Relaxed structures from a DFT study of H at the Σ3 (112)[1-10] symmetric tilt grain boundary in bcc W

They can include metastable forms and reference structures, such as a clean host or a free molecule. Learned potentials proposed many of the starting structures, and made any amorphous part.

A periodic cell (1 H and 120 W atoms), relaxed in r2SCAN with the first 18 atoms held:
121
Lattice="8.9633 0 0 4.4816 8.2333 0 0 0 26.0521" pbc="T T T"
W 4.482 0.479 0
W 8.963 0.479 0
W 4.482 3.223 0
W 8.963 3.223 0
W 4.482 5.967 0
W 8.963 5.967 0
W 2.241 2.288 1.37
W 6.722 2.288 1.37
W 6.722 5.033 1.37
W 11.204 5.033 1.37
W 6.722 7.777 1.37
W 11.204 7.777 1.37
W 2.241 2.288 24.682
W 6.722 2.288 24.682
W 6.722 5.033 24.682
W 11.204 5.033 24.682
W 6.722 7.777 24.682
W 11.204 7.777 24.682
W 4.482 1.379 2.63
W 8.964 1.38 2.63
W 4.482 4.123 2.631
W 8.964 4.124 2.63
W 4.482 6.868 2.631
W 8.963 6.868 2.63
W 2.241 0.45 3.927
W 6.723 0.45 3.927
W 2.241 3.195 3.927
W 6.723 3.195 3.927
W 6.723 5.939 3.927
W 11.204 5.939 3.927
W 4.482 2.283 5.214
W 8.964 2.283 5.214
W 4.482 5.027 5.214
W 8.964 5.027 5.214
W 4.482 7.771 5.213
W 8.964 7.772 5.214
W 2.242 1.371 6.509
W 6.724 1.371 6.509
W 2.242 4.116 6.51
W 6.724 4.115 6.508
W 6.724 6.859 6.508
W 11.206 6.86 6.509
W 4.484 0.459 7.805
W 8.966 0.459 7.805
W 4.484 3.203 7.806
W 8.966 3.203 7.805
W 4.484 5.947 7.805
W 8.966 5.947 7.804
W 2.243 2.294 9.09
W 6.724 2.29 9.092
W 6.725 5.033 9.087
W 11.207 5.038 9.093
W 6.725 7.778 9.088
W 11.207 7.78 9.094
W 4.486 1.364 10.389
W 8.963 1.366 10.387
W 4.485 4.107 10.391
W 8.965 4.107 10.39
W 4.486 6.854 10.39
W 8.966 6.853 10.387
W 2.24 0.489 11.626
W 6.723 5.916 11.633
W 6.727 0.451 11.656
W 2.244 3.206 11.653
W 6.725 3.189 11.656
W 11.207 5.941 11.654
W 4.479 2.268 13.025
W 8.971 2.265 13.025
W 4.481 5.004 13.026
W 8.972 4.994 13.026
H 6.951 7.376 13.026
W 8.982 7.745 13.026
W 4.474 7.753 13.025
W 2.239 0.493 14.425
W 6.726 0.455 14.395
W 2.243 3.21 14.399
W 6.724 3.193 14.395
W 6.722 5.92 14.419
W 11.207 5.945 14.398
W 4.486 1.367 15.662
W 8.963 1.368 15.664
W 4.484 4.109 15.661
W 8.965 4.109 15.661
W 4.485 6.856 15.662
W 8.966 6.855 15.664
W 2.243 2.296 16.962
W 6.724 2.293 16.96
W 6.725 5.035 16.965
W 11.207 5.041 16.958
W 6.725 7.781 16.963
W 11.207 7.783 16.958
W 4.484 0.461 18.246
W 8.965 0.461 18.247
W 4.483 3.205 18.246
W 8.966 3.205 18.247
W 4.483 5.949 18.246
W 8.966 5.949 18.247
W 2.242 1.373 19.542
W 6.723 1.373 19.543
W 2.242 4.118 19.542
W 6.724 4.117 19.543
W 6.723 6.861 19.543
W 11.205 6.862 19.542
W 4.481 2.284 20.838
W 8.963 2.284 20.838
W 4.481 5.029 20.838
W 8.963 5.029 20.838
W 4.481 7.773 20.838
W 8.963 7.773 20.838
W 2.24 0.451 22.125
W 6.722 0.451 22.125
W 2.24 3.195 22.124
W 6.722 3.196 22.125
W 6.722 5.94 22.125
W 11.204 5.94 22.124
W 4.481 1.38 23.421
W 8.963 1.38 23.421
W 4.481 4.125 23.421
W 8.963 4.125 23.421
W 4.481 6.869 23.421
W 8.963 6.869 23.421

A periodic cell (1 H and 120 W atoms), relaxed in r2SCAN with the first 18 atoms held:
121
Lattice="8.9633 0 0 4.4816 8.2333 0 0 0 26.0521" pbc="T T T"
W 4.482 0.479 0
W 8.963 0.479 0
W 4.482 3.223 0
W 8.963 3.223 0
W 4.482 5.967 0
W 8.963 5.967 0
W 2.241 2.288 1.37
W 6.722 2.288 1.37
W 6.722 5.033 1.37
W 11.204 5.033 1.37
W 6.722 7.777 1.37
W 11.204 7.777 1.37
W 2.241 2.288 24.682
W 6.722 2.288 24.682
W 6.722 5.033 24.682
W 11.204 5.033 24.682
W 6.722 7.777 24.682
W 11.204 7.777 24.682
W 4.481 1.379 2.63
W 8.963 1.379 2.63
W 4.481 4.124 2.63
W 8.963 4.124 2.63
W 4.481 6.868 2.63
W 8.963 6.868 2.63
W 6.721 0.45 3.926
W 2.24 0.45 3.926
W 2.24 3.195 3.926
W 6.721 3.195 3.926
W 6.721 5.939 3.926
W 11.203 5.939 3.926
W 4.48 2.283 5.212
W 8.962 2.283 5.213
W 4.48 5.027 5.213
W 8.962 5.027 5.213
W 4.48 7.772 5.212
W 8.962 7.772 5.212
W 2.24 1.371 6.507
W 6.722 1.371 6.508
W 2.24 4.115 6.508
W 6.721 4.115 6.508
W 6.721 6.859 6.505
W 11.203 6.86 6.509
W 4.483 0.459 7.801
W 8.963 0.458 7.803
W 4.482 3.204 7.803
W 8.963 3.204 7.805
W 4.48 5.947 7.803
W 8.964 5.947 7.803
W 2.239 2.293 9.087
W 6.722 2.293 9.089
W 6.722 5.036 9.091
W 11.203 5.036 9.091
W 6.724 7.777 9.08
W 11.203 7.78 9.093
W 4.485 1.367 10.383
W 8.959 1.365 10.379
W 4.478 4.11 10.388
W 8.959 4.11 10.387
W 4.482 6.854 10.39
W 8.963 6.851 10.387
W 2.275 0.444 11.606
W 2.24 3.211 11.649
W 6.718 0.457 11.652
W 6.715 3.202 11.653
W 6.718 5.942 11.654
W 11.196 5.941 11.65
H 1.165 0.839 13.026
W 4.468 2.262 13.025
W 8.923 2.314 13.026
W 4.472 4.999 13.025
W 8.956 5.022 13.026
W 4.426 7.692 13.025
W 8.965 7.758 13.026
W 2.275 0.449 14.446
W 6.717 0.461 14.4
W 2.239 3.216 14.403
W 6.714 3.206 14.398
W 6.717 5.946 14.398
W 11.196 5.946 14.401
W 4.485 1.369 15.668
W 8.959 1.368 15.672
W 4.478 4.113 15.664
W 8.959 4.113 15.664
W 4.482 6.857 15.661
W 8.963 6.854 15.665
W 2.239 2.296 16.965
W 6.722 2.296 16.962
W 6.721 5.039 16.96
W 11.203 5.039 16.961
W 6.724 7.78 16.972
W 11.203 7.784 16.959
W 8.963 0.46 18.249
W 4.482 3.206 18.249
W 8.963 3.205 18.247
W 4.48 5.949 18.248
W 8.964 5.949 18.249
W 4.483 0.461 18.251
W 2.24 1.373 19.544
W 6.722 1.373 19.544
W 6.721 4.118 19.544
W 11.203 4.117 19.544
W 6.721 6.86 19.547
W 11.203 6.862 19.543
W 4.48 2.285 20.839
W 8.961 2.285 20.839
W 4.479 5.029 20.839
W 8.961 5.029 20.839
W 4.479 7.774 20.84
W 8.961 7.774 20.84
W 2.239 0.451 22.126
W 6.721 0.451 22.125
W 2.239 3.196 22.126
W 6.721 3.196 22.126
W 6.721 5.94 22.126
W 11.202 5.94 22.125
W 4.481 1.38 23.422
W 8.962 1.38 23.422
W 4.481 4.125 23.422
W 8.962 4.125 23.422
W 4.481 6.869 23.422
W 8.963 6.869 23.422

A periodic cell (1 H and 120 W atoms), relaxed in r2SCAN with the first 18 atoms held:
121
Lattice="8.9633 0 0 4.4816 8.2333 0 0 0 26.0521" pbc="T T T"
W 4.482 0.479 0
W 8.963 0.479 0
W 4.482 3.223 0
W 8.963 3.223 0
W 4.482 5.967 0
W 8.963 5.967 0
W 2.241 2.288 1.37
W 6.722 2.288 1.37
W 6.722 5.033 1.37
W 11.204 5.033 1.37
W 6.722 7.777 1.37
W 11.204 7.777 1.37
W 2.241 2.288 24.682
W 6.722 2.288 24.682
W 6.722 5.033 24.682
W 11.204 5.033 24.682
W 6.722 7.777 24.682
W 11.204 7.777 24.682
W 4.481 1.38 2.63
W 8.963 1.381 2.63
W 4.482 4.125 2.63
W 8.963 4.125 2.63
W 4.481 6.869 2.63
W 8.963 6.869 2.63
W 2.241 0.452 3.926
W 6.722 0.452 3.926
W 2.24 3.196 3.927
W 6.722 3.196 3.927
W 6.723 5.941 3.927
W 11.204 5.941 3.927
W 4.481 2.285 5.213
W 8.963 2.286 5.212
W 4.481 5.03 5.213
W 8.962 5.03 5.213
W 4.481 7.773 5.212
W 8.963 7.774 5.214
W 2.242 1.375 6.506
W 6.722 1.375 6.509
W 6.723 4.119 6.51
W 11.204 4.12 6.509
W 6.723 6.863 6.509
W 11.204 6.862 6.508
W 4.482 0.462 7.804
W 8.965 0.46 7.796
W 4.483 3.209 7.804
W 8.964 3.209 7.803
W 4.483 5.951 7.805
W 8.964 5.952 7.807
W 2.246 2.301 9.086
W 6.721 2.297 9.092
W 6.723 5.043 9.092
W 11.202 5.043 9.093
W 6.723 7.785 9.092
W 11.204 7.785 9.091
W 8.977 1.388 10.343
W 4.474 1.371 10.385
W 4.482 4.113 10.394
W 8.964 4.119 10.394
W 4.482 6.851 10.387
W 8.959 6.857 10.392
W 6.67 0.444 11.647
W 6.718 3.217 11.649
W 2.252 0.465 11.653
W 2.243 3.206 11.652
W 11.208 5.946 11.66
W 6.722 5.951 11.657
H 8.422 0.886 12.051
W 4.484 2.261 13.031
W 4.486 4.989 13.033
W 8.966 5.023 13.033
W 8.955 7.757 13.032
W 8.985 2.321 13.068
W 4.506 7.684 13.071
W 2.242 0.446 14.399
W 6.721 0.442 14.408
W 2.245 3.198 14.4
W 6.726 3.193 14.398
W 6.728 5.931 14.406
W 11.203 5.936 14.403
W 4.483 1.357 15.661
W 8.967 1.358 15.668
W 4.486 4.101 15.667
W 8.967 4.105 15.67
W 4.485 6.842 15.666
W 8.965 6.848 15.666
W 2.244 2.286 16.962
W 6.726 2.287 16.962
W 6.726 5.03 16.963
W 11.207 5.031 16.962
W 6.726 7.775 16.961
W 11.207 7.776 16.961
W 4.484 0.455 18.248
W 8.966 0.453 18.248
W 4.484 3.199 18.249
W 8.967 3.199 18.248
W 8.966 5.944 18.25
W 4.484 5.942 18.251
W 2.242 1.367 19.544
W 6.724 1.368 19.543
W 2.242 4.112 19.544
W 6.724 4.112 19.544
W 6.724 6.856 19.543
W 11.205 6.856 19.544
W 4.482 2.281 20.839
W 8.963 2.28 20.839
W 4.482 5.025 20.84
W 8.963 5.025 20.84
W 4.482 7.77 20.84
W 8.963 7.77 20.839
W 2.24 0.448 22.125
W 6.722 0.448 22.125
W 2.241 3.193 22.125
W 6.722 3.193 22.125
W 6.722 5.937 22.125
W 11.204 5.937 22.125
W 4.481 1.379 23.422
W 8.963 1.379 23.422
W 4.481 4.123 23.422
W 8.963 4.123 23.422
W 4.481 6.868 23.422
W 8.963 6.868 23.422

A periodic cell (1 H and 120 W atoms), relaxed in r2SCAN with the first 18 atoms held:
121
Lattice="8.9633 0 0 4.4816 8.2333 0 0 0 26.0521" pbc="T T T"
W 4.482 0.479 0
W 8.963 0.479 0
W 4.482 3.223 0
W 8.963 3.223 0
W 4.482 5.967 0
W 8.963 5.967 0
W 2.241 2.288 1.37
W 6.722 2.288 1.37
W 6.722 5.033 1.37
W 11.204 5.033 1.37
W 6.722 7.777 1.37
W 11.204 7.777 1.37
W 2.241 2.288 24.682
W 6.722 2.288 24.682
W 6.722 5.033 24.682
W 11.204 5.033 24.682
W 6.722 7.777 24.682
W 11.204 7.777 24.682
W 4.482 1.378 2.63
W 8.963 1.378 2.63
W 4.482 4.123 2.63
W 8.963 4.123 2.63
W 4.481 6.867 2.63
W 8.963 6.867 2.63
W 2.241 0.448 3.926
W 6.722 0.448 3.926
W 2.241 3.193 3.926
W 6.722 3.193 3.926
W 6.722 5.937 3.927
W 11.204 5.937 3.926
W 4.481 2.28 5.213
W 8.963 2.28 5.212
W 4.481 5.024 5.212
W 8.963 5.025 5.212
W 4.482 7.769 5.212
W 8.963 7.769 5.213
W 2.242 1.367 6.508
W 6.723 1.367 6.508
W 2.241 4.111 6.508
W 6.724 4.111 6.508
W 6.724 6.855 6.508
W 11.205 6.856 6.508
W 4.484 0.454 7.803
W 8.966 0.454 7.802
W 4.483 3.199 7.803
W 8.966 3.2 7.802
W 4.484 5.942 7.801
W 8.965 5.943 7.804
W 2.244 2.287 9.091
W 6.724 2.285 9.09
W 6.724 5.029 9.09
W 11.206 5.031 9.09
W 6.726 7.775 9.088
W 11.206 7.775 9.089
W 4.485 1.359 10.386
W 8.966 1.361 10.381
W 4.483 4.101 10.389
W 8.964 4.1 10.386
W 4.486 6.845 10.38
W 8.964 6.846 10.388
W 6.725 0.445 11.645
W 2.25 0.453 11.649
W 6.726 5.93 11.648
W 11.205 5.934 11.646
W 2.24 3.194 11.653
W 6.724 3.187 11.651
W 4.483 2.259 13.018
W 8.957 2.264 13.018
W 4.487 4.988 13.012
W 8.95 5.001 13.017
W 4.526 7.76 12.956
W 8.964 7.75 13.021
H 12.332 7.331 14.299
W 2.239 0.457 14.398
W 6.681 0.521 14.399
W 2.233 3.191 14.391
W 6.714 3.221 14.398
W 11.158 5.894 14.394
W 6.72 5.955 14.394
W 4.468 1.373 15.665
W 8.963 1.377 15.662
W 4.473 4.112 15.659
W 8.954 4.11 15.66
W 4.503 6.846 15.693
W 8.959 6.858 15.66
W 2.235 2.296 16.962
W 6.717 2.301 16.961
W 6.719 5.044 16.96
W 11.199 5.038 16.96
W 6.724 7.787 16.965
W 11.195 7.785 16.964
W 4.479 0.464 18.248
W 8.959 0.463 18.247
W 4.478 3.207 18.247
W 8.959 3.206 18.244
W 8.96 5.95 18.246
W 4.478 5.949 18.254
W 2.237 1.375 19.544
W 6.719 1.374 19.541
W 6.719 4.119 19.543
W 11.2 4.118 19.544
W 6.719 6.864 19.545
W 11.2 6.863 19.543
W 4.478 2.285 20.839
W 8.959 2.285 20.838
W 4.477 5.029 20.84
W 8.959 5.03 20.837
W 4.478 7.775 20.839
W 8.96 7.774 20.839
W 2.238 0.452 22.125
W 6.72 0.452 22.125
W 2.238 3.196 22.125
W 6.72 3.196 22.124
W 6.72 5.941 22.125
W 11.201 5.941 22.125
W 4.48 1.381 23.422
W 8.962 1.381 23.422
W 4.48 4.125 23.422
W 8.961 4.125 23.421
W 4.48 6.87 23.422
W 8.961 6.869 23.422

A periodic cell (1 H and 120 W atoms), relaxed in r2SCAN with the first 18 atoms held:
121
Lattice="8.9633 0 0 4.4816 8.2333 0 0 0 26.0521" pbc="T T T"
W 4.482 0.479 0
W 8.963 0.479 0
W 4.482 3.223 0
W 8.963 3.223 0
W 4.482 5.967 0
W 8.963 5.967 0
W 2.241 2.288 1.37
W 6.722 2.288 1.37
W 6.722 5.033 1.37
W 11.204 5.033 1.37
W 6.722 7.777 1.37
W 11.204 7.777 1.37
W 2.241 2.288 24.682
W 6.722 2.288 24.682
W 6.722 5.033 24.682
W 11.204 5.033 24.682
W 6.722 7.777 24.682
W 11.204 7.777 24.682
W 4.481 1.381 2.63
W 8.963 1.381 2.63
W 4.482 4.126 2.63
W 8.963 4.126 2.63
W 4.482 6.87 2.63
W 8.963 6.87 2.63
W 2.241 0.454 3.927
W 6.722 0.454 3.927
W 2.241 3.198 3.926
W 6.722 3.198 3.926
W 6.723 5.943 3.927
W 11.204 5.942 3.927
W 4.481 2.288 5.213
W 8.962 2.288 5.212
W 4.481 5.032 5.213
W 8.962 5.032 5.213
W 4.481 7.777 5.212
W 8.963 7.777 5.214
W 2.241 1.377 6.509
W 6.722 1.377 6.508
W 6.723 4.123 6.508
W 11.204 4.123 6.508
W 6.723 6.866 6.509
W 11.204 6.867 6.508
W 4.482 0.468 7.807
W 8.964 0.462 7.798
W 4.482 3.211 7.804
W 8.964 3.209 7.803
W 4.484 5.956 7.803
W 8.964 5.959 7.803
W 2.242 2.303 9.092
W 6.717 2.301 9.087
W 6.721 5.047 9.093
W 11.209 5.051 9.088
W 6.723 7.791 9.093
W 11.203 7.792 9.094
W 8.978 1.339 10.368
W 4.48 1.374 10.394
W 4.471 4.121 10.386
W 8.98 4.165 10.359
W 4.482 6.856 10.394
W 8.965 6.874 10.393
H 8.424 2.75 11.441
W 2.242 0.467 11.662
W 6.718 0.456 11.666
W 2.25 3.216 11.655
W 6.669 3.23 11.667
W 6.724 5.958 11.654
W 11.205 5.958 11.657
W 4.474 2.265 13.034
W 4.481 5.005 13.034
W 8.969 5.025 13.04
W 4.486 7.743 13.035
W 8.962 7.753 13.034
W 8.998 2.24 13.105
W 2.247 0.435 14.407
W 6.721 0.439 14.402
W 2.244 3.187 14.404
W 6.727 3.18 14.402
W 6.727 5.93 14.396
W 11.205 5.933 14.397
W 4.484 1.353 15.667
W 8.966 1.351 15.673
W 4.485 4.098 15.663
W 8.967 4.102 15.67
W 4.484 6.841 15.664
W 8.966 6.841 15.667
W 2.244 2.283 16.964
W 6.725 2.283 16.962
W 6.725 5.026 16.961
W 11.208 5.027 16.962
W 6.725 7.769 16.963
W 11.207 7.771 16.962
W 4.484 0.452 18.249
W 4.485 3.196 18.249
W 8.966 3.195 18.25
W 4.484 5.94 18.248
W 8.966 5.941 18.249
W 8.966 0.449 18.253
W 2.243 1.364 19.544
W 6.723 1.364 19.544
W 2.243 4.109 19.544
W 6.724 4.109 19.543
W 6.725 6.853 19.543
W 11.205 6.853 19.543
W 4.482 2.279 20.84
W 8.963 2.279 20.84
W 4.482 5.023 20.839
W 8.963 5.023 20.84
W 4.482 7.767 20.84
W 8.963 7.768 20.84
W 2.24 0.447 22.125
W 6.722 0.447 22.125
W 2.24 3.191 22.125
W 6.722 3.191 22.125
W 6.722 5.936 22.125
W 11.204 5.936 22.126
W 4.481 1.378 23.422
W 8.963 1.378 23.422
W 4.481 4.123 23.422
W 8.963 4.123 23.422
W 4.481 6.867 23.422
W 8.963 6.867 23.422

A periodic cell (1 H and 120 W atoms), relaxed in r2SCAN with the first 18 atoms held:
121
Lattice="8.9633 0 0 4.4816 8.2333 0 0 0 26.0521" pbc="T T T"
W 4.482 0.479 0
W 8.963 0.479 0
W 4.482 3.223 0
W 8.963 3.223 0
W 4.482 5.967 0
W 8.963 5.967 0
W 2.241 2.288 1.37
W 6.722 2.288 1.37
W 6.722 5.033 1.37
W 11.204 5.033 1.37
W 6.722 7.777 1.37
W 11.204 7.777 1.37
W 2.241 2.288 24.682
W 6.722 2.288 24.682
W 6.722 5.033 24.682
W 11.204 5.033 24.682
W 6.722 7.777 24.682
W 11.204 7.777 24.682
W 4.481 1.38 2.63
W 8.963 1.38 2.63
W 4.481 4.125 2.63
W 8.963 4.125 2.631
W 4.481 6.869 2.63
W 8.963 6.869 2.63
W 2.24 0.451 3.925
W 6.721 0.452 3.928
W 2.24 3.196 3.926
W 6.722 3.196 3.926
W 6.722 5.941 3.926
W 11.203 5.941 3.927
W 4.481 2.286 5.212
W 8.962 2.286 5.213
W 4.481 5.031 5.213
W 8.962 5.03 5.215
W 4.48 7.774 5.214
W 8.962 7.774 5.214
W 2.241 1.372 6.502
W 6.721 1.374 6.509
W 6.723 4.121 6.509
W 11.203 4.121 6.508
W 6.722 6.863 6.511
W 11.203 6.863 6.512
W 4.482 0.461 7.806
W 8.963 0.463 7.806
W 4.486 3.212 7.8
W 8.961 3.208 7.806
W 4.479 5.954 7.807
W 8.964 5.953 7.807
W 2.259 2.311 9.046
W 6.713 2.299 9.089
W 6.721 5.039 9.096
W 11.204 5.046 9.099
W 6.722 7.775 9.091
W 11.198 7.787 9.095
W 4.485 1.369 10.398
W 8.91 1.355 10.391
W 4.482 4.114 10.392
W 8.957 4.122 10.392
W 4.483 6.854 10.397
W 8.963 6.856 10.395
H 1.688 1.843 10.724
W 2.26 0.402 11.701
W 6.712 0.462 11.66
W 6.718 3.201 11.661
W 2.261 3.27 11.702
W 6.723 5.932 11.662
W 11.204 5.965 11.659
W 4.482 2.264 13.036
W 8.954 2.265 13.042
W 4.482 5.008 13.038
W 8.96 5.005 13.036
W 8.971 7.744 13.038
W 4.474 7.75 13.035
W 2.24 0.448 14.411
W 6.723 0.444 14.402
W 2.238 3.186 14.414
W 6.724 3.193 14.399
W 6.722 5.939 14.399
W 11.203 5.931 14.4
W 4.484 1.358 15.667
W 8.961 1.357 15.666
W 4.482 4.103 15.666
W 8.962 4.103 15.667
W 4.482 6.847 15.665
W 8.963 6.845 15.667
W 2.241 2.286 16.966
W 6.722 2.287 16.961
W 6.722 5.032 16.96
W 11.204 5.031 16.963
W 6.723 7.775 16.964
W 11.204 7.774 16.961
W 4.483 0.455 18.249
W 8.963 0.455 18.249
W 4.483 3.199 18.249
W 8.963 3.199 18.249
W 4.482 5.944 18.248
W 8.964 5.944 18.249
W 2.24 1.367 19.544
W 6.722 1.367 19.543
W 2.24 4.112 19.544
W 6.722 4.112 19.543
W 6.722 6.856 19.544
W 11.204 6.856 19.543
W 4.48 2.281 20.839
W 8.962 2.281 20.84
W 4.48 5.025 20.839
W 8.962 5.025 20.839
W 4.48 7.77 20.84
W 8.962 7.77 20.84
W 2.239 0.448 22.126
W 6.721 0.448 22.125
W 2.239 3.193 22.126
W 6.721 3.193 22.125
W 6.721 5.937 22.125
W 11.203 5.937 22.125
W 4.481 1.379 23.422
W 8.962 1.379 23.422
W 4.481 4.123 23.422
W 8.962 4.123 23.422
W 4.481 6.868 23.422
W 8.963 6.868 23.422

A periodic cell (1 H and 119 W atoms), relaxed in r2SCAN with the first 18 atoms held:
120
Lattice="8.9633 0 0 4.4816 8.2333 0 0 0 26.0521" pbc="T T T"
W 4.482 0.479 0
W 8.963 0.479 0
W 4.482 3.223 0
W 8.963 3.223 0
W 4.482 5.967 0
W 8.963 5.967 0
W 2.241 2.288 1.37
W 6.722 2.288 1.37
W 6.722 5.033 1.37
W 11.204 5.033 1.37
W 6.722 7.777 1.37
W 11.204 7.777 1.37
W 2.241 2.288 24.682
W 6.722 2.288 24.682
W 6.722 5.033 24.682
W 11.204 5.033 24.682
W 6.722 7.777 24.682
W 11.204 7.777 24.682
W 4.482 1.379 2.637
W 8.964 1.38 2.637
W 4.483 4.125 2.637
W 8.962 4.125 2.637
W 4.481 6.868 2.635
W 8.964 6.868 2.635
W 2.24 0.448 3.938
W 6.722 0.451 3.936
W 2.241 3.196 3.935
W 6.722 3.193 3.937
W 6.722 5.939 3.937
W 11.204 5.939 3.936
W 4.482 2.283 5.225
W 8.963 2.283 5.226
W 4.487 5.028 5.224
W 8.959 5.029 5.225
W 4.482 7.774 5.228
W 8.964 7.774 5.228
W 2.241 1.372 6.521
W 6.723 1.367 6.529
W 2.241 4.109 6.528
W 6.724 4.114 6.527
W 6.723 6.864 6.536
W 11.205 6.856 6.519
W 4.481 0.46 7.826
W 8.967 0.459 7.823
W 4.48 3.203 7.818
W 8.967 3.205 7.816
W 4.481 5.945 7.814
W 8.967 5.947 7.815
W 2.242 2.265 9.134
W 6.725 2.285 9.113
W 6.726 5.035 9.109
W 11.206 5.038 9.106
W 6.722 7.788 9.131
W 11.202 7.769 9.108
W 4.459 1.348 10.423
W 8.978 1.352 10.403
W 4.484 4.101 10.392
W 8.971 4.103 10.393
W 4.503 6.853 10.396
W 8.943 6.858 10.408
W 6.723 0.452 11.639
W 6.729 5.971 11.649
W 2.258 3.194 11.654
W 6.729 3.231 11.664
W 11.207 5.923 11.67
H 1.276 0.803 12.53
W 4.499 2.273 12.997
W 8.961 2.278 12.997
W 4.495 5.022 13.024
W 8.96 5.018 13.025
W 4.474 7.741 13.017
W 8.97 7.759 13.018
W 2.26 0.463 14.275
W 6.724 0.458 14.377
W 2.253 3.216 14.38
W 6.733 3.196 14.39
W 6.726 5.958 14.377
W 11.207 5.956 14.393
W 4.48 1.37 15.643
W 8.975 1.367 15.645
W 4.489 4.116 15.649
W 8.967 4.114 15.647
W 4.486 6.862 15.637
W 8.964 6.863 15.634
W 2.245 2.292 16.923
W 6.727 2.293 16.94
W 6.727 5.042 16.943
W 11.207 5.044 16.944
W 6.727 7.788 16.912
W 11.207 7.788 16.939
W 4.483 0.465 18.225
W 8.969 0.464 18.226
W 4.485 3.209 18.231
W 8.969 3.209 18.229
W 4.486 5.955 18.229
W 8.965 5.955 18.229
W 2.243 1.373 19.524
W 6.725 1.375 19.526
W 2.243 4.117 19.526
W 6.725 4.12 19.527
W 6.724 6.867 19.525
W 11.206 6.865 19.529
W 4.482 2.287 20.826
W 8.964 2.287 20.826
W 4.483 5.032 20.827
W 8.963 5.032 20.826
W 4.482 7.776 20.825
W 8.964 7.776 20.825
W 2.242 0.454 22.114
W 6.723 0.453 22.117
W 2.241 3.197 22.116
W 6.723 3.197 22.116
W 6.723 5.942 22.113
W 11.204 5.941 22.116
W 4.482 1.381 23.415
W 8.963 1.381 23.415
W 4.482 4.126 23.416
W 8.963 4.126 23.416
W 4.482 6.871 23.415
W 8.963 6.87 23.415

A slab (1 H and 120 W atoms), relaxed in r2SCAN with the first 18 atoms held:
121
Lattice="8.9633 0 0 4.4816 8.2333 0 0 0 37.33" pbc="T T F"
W 2.239 2.252 17.942
W 6.721 2.252 17.942
W 6.721 4.997 17.942
W 11.203 4.997 17.942
W 6.721 7.741 17.942
W 11.203 7.741 17.942
W 4.48 0.487 19.323
W 8.961 0.487 19.323
W 4.48 3.231 19.323
W 8.962 3.231 19.323
W 4.48 5.976 19.323
W 8.962 5.976 19.323
W 2.239 2.33 20.679
W 6.721 2.33 20.679
W 6.721 5.074 20.679
W 11.203 5.074 20.679
W 6.721 7.819 20.679
W 11.203 7.819 20.679
W 4.486 2.197 6.503
W 8.968 2.197 6.503
W 4.486 4.941 6.503
W 8.968 4.941 6.503
W 4.486 7.686 6.503
W 8.968 7.686 6.503
W 2.244 0.429 7.601
W 6.726 0.429 7.601
W 2.244 3.173 7.601
W 6.726 3.173 7.601
W 6.726 5.918 7.601
W 11.207 5.918 7.601
W 4.484 1.385 8.912
W 8.966 1.385 8.912
W 4.484 4.129 8.912
W 8.966 4.129 8.912
W 4.484 6.874 8.912
W 8.966 6.874 8.912
W 2.242 2.284 10.196
W 6.723 2.284 10.196
W 6.723 5.028 10.196
W 11.205 5.028 10.196
W 6.723 7.772 10.196
W 11.205 7.772 10.196
W 4.482 0.442 11.521
W 8.964 0.442 11.521
W 4.482 3.186 11.52
W 8.964 3.186 11.52
W 4.482 5.931 11.52
W 8.964 5.931 11.521
W 2.241 1.346 12.796
W 6.722 1.346 12.796
W 2.241 4.091 12.796
W 6.722 4.091 12.796
W 6.722 6.835 12.796
W 11.204 6.835 12.796
W 4.481 2.27 14.095
W 8.962 2.27 14.095
W 4.481 5.014 14.095
W 8.962 5.014 14.095
W 4.481 7.758 14.095
W 8.962 7.758 14.095
W 2.24 0.429 15.375
W 6.721 0.429 15.376
W 2.24 3.174 15.376
W 6.721 3.173 15.376
W 6.721 5.918 15.376
W 11.203 5.918 15.376
W 4.481 1.356 16.684
W 8.962 1.356 16.684
W 4.481 4.1 16.684
W 8.962 4.101 16.684
W 4.481 6.845 16.684
W 8.962 6.845 16.684
W 4.48 1.415 21.954
W 8.963 1.415 21.955
W 4.481 4.161 21.954
W 8.963 4.16 21.954
W 4.481 6.905 21.955
W 8.962 6.905 21.954
W 2.24 0.495 23.248
W 6.721 0.496 23.249
W 2.24 3.239 23.248
W 6.721 3.239 23.246
W 6.721 5.983 23.25
W 11.203 5.984 23.248
W 4.481 2.318 24.536
W 8.961 2.317 24.536
W 4.481 5.062 24.535
W 8.961 5.061 24.535
W 4.481 7.805 24.536
W 8.962 7.805 24.536
W 2.24 1.41 25.815
W 6.722 1.413 25.815
W 6.722 4.16 25.821
W 11.204 4.156 25.813
W 6.722 6.904 25.814
W 11.203 6.902 25.815
W 4.48 0.508 27.139
W 8.964 0.508 27.139
W 4.479 3.251 27.137
W 8.965 3.251 27.137
W 4.484 5.994 27.138
W 8.961 5.994 27.138
W 2.241 2.352 28.422
W 6.723 2.354 28.42
W 6.723 5.081 28.407
W 11.204 5.097 28.42
W 6.723 7.836 28.429
W 11.204 7.841 28.419
W 4.481 1.393 29.736
W 8.966 1.392 29.737
W 4.491 4.143 29.736
W 8.955 4.143 29.736
W 4.485 6.884 29.729
W 8.96 6.884 29.73
W 6.722 0.403 30.825
W 2.242 3.167 30.825
W 6.723 3.176 30.827
W 11.205 5.914 30.823
W 2.242 0.4 30.85
W 6.724 5.912 30.891
H 6.716 7.289 32.185
